Relaxed crystal structures

Mg3ScN3 (P63/mcm), relaxed in r2SCAN:
{"group": "P6_3/mcm", "cell": {"a": 6.114, "c": 5.679}, "sites": [["Mg", "6g", 0.3902, 0, 0.25], ["Sc", "2b", 0, 0, 0], ["N", "6g", 0.7166, 0, 0.25]]}

Mg3ScN3 (P-31m), relaxed in r2SCAN:
{"group": "P-31m", "cell": {"a": 5.986, "c": 5.517}, "sites": [["Sc", "2c", "1/3", "2/3", 0], ["N", "6k", 0.3581, 0, 0.2439], ["Mg", "6k", 0.6888, 0, 0.3309]]}

Mg3ScN3 (P2/m), relaxed in r2SCAN:
{"group": "P2/m", "cell": {"a": 6.111, "b": 3.531, "c": 8.707, "beta": 103.67}, "sites": [["N", "1a", 0, 0, 0], ["N", "1e", 0.5, 0.5, 0], ["Mg", "2m", 0.699, 0, 0.1174], ["Mg", "2n", 0.2082, 0.5, 0.1065], ["N", "2m", 0.7875, 0, 0.3612], ["N", "2n", 0.2857, 0.5, 0.3466], ["Sc", "2m", 0.1341, 0, 0.3812], ["Mg", "2n", 0.6243, 0.5, 0.3805]]}

Mg3ScN3 (P1), relaxed in r2SCAN:
{"group": "P1", "cell": {"a": 5.446, "b": 5.446, "c": 29.414, "alpha": 91.77, "beta": 86.48, "gamma": 119.95}, "sites": [["Mg", "1a", 0.353, 0.333, 0.0404], ["Mg", "1a", 0.6526, 0.0361, 0.0404], ["Mg", "1a", 0.9494, 0.6326, 0.0404], ["Mg", "1a", 0.2568, 0.0007, 0.121], ["Mg", "1a", 0.9583, 0.2995, 0.121], ["Mg", "1a", 0.6597, 0.702, 0.121], ["Mg", "1a", 0.9658, 0.6654, 0.2012], ["Mg", "1a", 0.2673, 0.3704, 0.2012], ["Mg", "1a", 0.5622, 0.9677, 0.201], ["Mg", "1a", 0.8671, 0.327, 0.2825], ["Mg", "1a", 0.5792, 0.6418, 0.282], ["Mg", "1a", 0.2703, 0.0383, 0.2822], ["Mg", "1a", 0.5651, 0.0367, 0.372], ["Sc", "1a", 0.8366, 0.6668, 0.3706], ["Sc", "1a", 0.1995, 0.3043, 0.3702], ["Sc", "1a", 0.8408, 0.0101, 0.4585], ["Sc", "1a", 0.1743, 0.673, 0.4559], ["Sc", "1a", 0.5096, 0.3394, 0.4588], ["Sc", "1a", 0.1437, 0.0091, 0.5459], ["Sc", "1a", 0.811, 0.3408, 0.5487], ["Sc", "1a", 0.4798, 0.672, 0.5457], ["Sc", "1a", 0.4141, -0.031, 0.6319], ["Mg", "1a", 0.152, 0.3369, 0.6308], ["Mg", "1a", 0.7807, 0.7044, 0.6303], ["Mg", "1a", 0.1265, 0.6716, 0.7183], ["Mg", "1a", 0.421, 0.3673, 0.7177], ["Mg", "1a", 0.7319, 0.9657, 0.7179], ["Mg", "1a", 0.0301, 0.3342, 0.7992], ["Mg", "1a", 0.7305, 0.631, 0.7992], ["Mg", "1a", 0.4341, 0.0356, 0.799], ["Mg", "1a", 0.7387, -0.0017, 0.8792], ["Mg", "1a", 0.0407, 0.7027, 0.8791], ["Mg", "1a", 0.3361, 0.2998, 0.8792], ["Mg", "1a", 0.643, 0.6662, 0.9598], ["Mg", "1a", 0.3458, 0.9657, 0.9598], ["Mg", "1a", 0.0464, 0.3692, 0.9598], ["N", "1a", 0.3279, 0.6673, 0.0117], ["N", "1a", 0.9751, 0.0007, 0.0705], ["N", "1a", 0.6345, 0.3339, 0.0919], ["N", "1a", 0.2817, 0.6675, 0.151], ["N", "1a", 0.9411, 0.001, 0.1728], ["N", "1a", 0.5894, 0.3346, 0.2296], ["N", "1a", 0.2472, 0.668, 0.2539], ["N", "1a", 0.8974, 0.004, 0.3174], ["N", "1a", 0.5554, 0.3383, 0.3278], ["N", "1a", 0.1828, 0.0013, 0.411], ["N", "1a", 0.8719, 0.3527, 0.4114], ["N", "1a", 0.5183, 0.6702, 0.4101], ["N", "1a", 0.4949, 0.0077, 0.4991], ["N", "1a", 0.8262, 0.6769, 0.5001], ["N", "1a", 0.1649, 0.3418, 0.5001], ["N", "1a", 0.7958, 0.0152, 0.5889], ["N", "1a", 0.1304, 0.6764, 0.589], ["N", "1a", 0.4688, 0.3318, 0.5883], ["N", "1a", 0.4404, 0.6707, 0.6732], ["N", "1a", 0.1067, 0.0029, 0.6839], ["N", "1a", 0.7487, 0.3337, 0.7474], ["N", "1a", 0.4073, 0.6668, 0.772], ["N", "1a", 0.0552, 0.0001, 0.8285], ["N", "1a", 0.7147, 0.3336, 0.8503], ["N", "1a", 0.3618, 0.6669, 0.9095], ["N", "1a", 0.0213, 0.0003, 0.9308], ["N", "1a", 0.6685, 0.3337, 0.9897]]}

Mg3ScN3 (Pnma), relaxed in r2SCAN:
{"group": "Pnma", "cell": {"a": 5.633, "b": 3.358, "c": 18.484}, "sites": [["Sc", "4c", 0.0428, 0.75, 0.105], ["N", "4c", 0.6949, 0.25, 0.8145], ["N", "4c", 0.7446, 0.75, 0.9619], ["N", "4c", 0.7899, 0.25, 0.1356], ["Mg", "4c", 0.9149, 0.25, 0.36], ["Mg", "4c", 0.8179, 0.75, 0.5243], ["Mg", "4c", 0.8095, 0.25, 0.7127]]}

Mg3ScN3 (I4132), relaxed in r2SCAN:
{"group": "I4_132", "cell": {"a": 8.924}, "sites": [["Sc", "8a", 0.125, 0.125, 0.125], ["N", "24g", 0.125, 0.1319, 0.3819], ["Mg", "24h", 0.125, 0.354, 0.896]]}

Mg3ScN3 (R-3m), relaxed in r2SCAN:
{"group": "R-3m", "cell": {"a": 3.361, "c": 207.66}, "sites": [["N", "3a", 0, 0, 0], ["N", "3b", 0, 0, 0.5], ["N", "6c", 0, 0, 0.0294], ["N", "6c", 0, 0, 0.0589], ["N", "6c", 0, 0, 0.0883], ["N", "6c", 0, 0, 0.1177], ["N", "6c", 0, 0, 0.6814], ["N", "6c", 0, 0, 0.3775], ["N", "6c", 0, 0, 0.7403], ["N", "6c", 0, 0, 0.4364], ["N", "6c", 0, 0, 0.4633], ["N", "6c", 0, 0, 0.8089], ["N", "6c", 0, 0, 0.1544], ["Mg", "6c", 0, 0, 0.0147], ["Mg", "6c", 0, 0, 0.0442], ["Mg", "6c", 0, 0, 0.0736], ["Mg", "6c", 0, 0, 0.1031], ["Mg", "6c", 0, 0, 0.6714], ["Mg", "6c", 0, 0, 0.6914], ["Mg", "6c", 0, 0, 0.3675], ["Mg", "6c", 0, 0, 0.3875], ["Mg", "6c", 0, 0, 0.7303], ["Mg", "6c", 0, 0, 0.7503], ["Mg", "6c", 0, 0, 0.4264], ["Mg", "6c", 0, 0, 0.4464], ["Sc", "6c", 0, 0, 0.7905], ["Sc", "6c", 0, 0, 0.1361], ["Sc", "6c", 0, 0, 0.4817], ["Sc", "6c", 0, 0, 0.8272]]}

Mg3ScN3 (R-3m), relaxed in r2SCAN:
{"group": "R-3m", "cell": {"a": 6.283, "c": 15.6}, "sites": [["N", "3a", 0, 0, 0], ["N", "9d", 0.5, 0, 0.5], ["N", "6c", 0, 0, 0.3716], ["Sc", "6c", 0, 0, 0.2374], ["Mg", "18h", 0.1534, 0.8466, 0.0833]]}

Mg3ScN3 (Pmma), relaxed in r2SCAN:
{"group": "Pmma", "cell": {"a": 6.31, "b": 3.265, "c": 8.635}, "sites": [["Sc", "2e", 0.25, 0, 0.0204], ["N", "2b", 0, 0.5, 0], ["N", "2e", 0.25, 0, 0.2636], ["N", "2f", 0.25, 0.5, 0.6325], ["Mg", "4j", 0.0223, 0.5, 0.2507], ["Mg", "2e", 0.25, 0, 0.5065]]}

Mg3ScN3 (Ima2), relaxed in r2SCAN:
{"group": "Ima2", "cell": {"a": 6.323, "b": 8.866, "c": 6.346}, "sites": [["Mg", "4b", 0.25, 0.0122, 0], ["Mg", "8c", 0.02, 0.2439, 0.2311], ["Sc", "4b", 0.25, 0.0112, 0.4593], ["N", "4a", 0, 0, 0.237], ["N", "4b", 0.25, 0.2462, 0.4839], ["N", "4b", 0.25, 0.6219, 0.2327]]}

Mg3ScN3 (P31), relaxed in r2SCAN:
{"group": "P3_1", "cell": {"a": 6.192, "c": 8.467}, "sites": [["N", "3a", 0.2504, 0.1633, 0], ["N", "3a", 0.8982, 0.4028, 0.0125], ["N", "3a", 0.584, 0.7931, 0.0103], ["Mg", "3a", 0.3486, 0.1583, 0.243], ["Mg", "3a", 0.8937, 0.4553, 0.2538], ["Sc", "3a", 0.504, 0.7502, 0.2555], ["Mg", "3a", 0.1744, 0.0852, 0.7596]]}

Mg3ScN3 (R-3m), relaxed in r2SCAN:
{"group": "R-3m", "cell": {"a": 3.363, "c": 51.855}, "sites": [["Mg", "6c", 0, 0, 0.059], ["Mg", "6c", 0, 0, 0.3521], ["Mg", "6c", 0, 0, 0.4325], ["Sc", "6c", 0, 0, 0.1911], ["N", "3a", 0, 0, 0], ["N", "3b", 0, 0, 0.5], ["N", "6c", 0, 0, 0.1176], ["N", "6c", 0, 0, 0.3923]]}
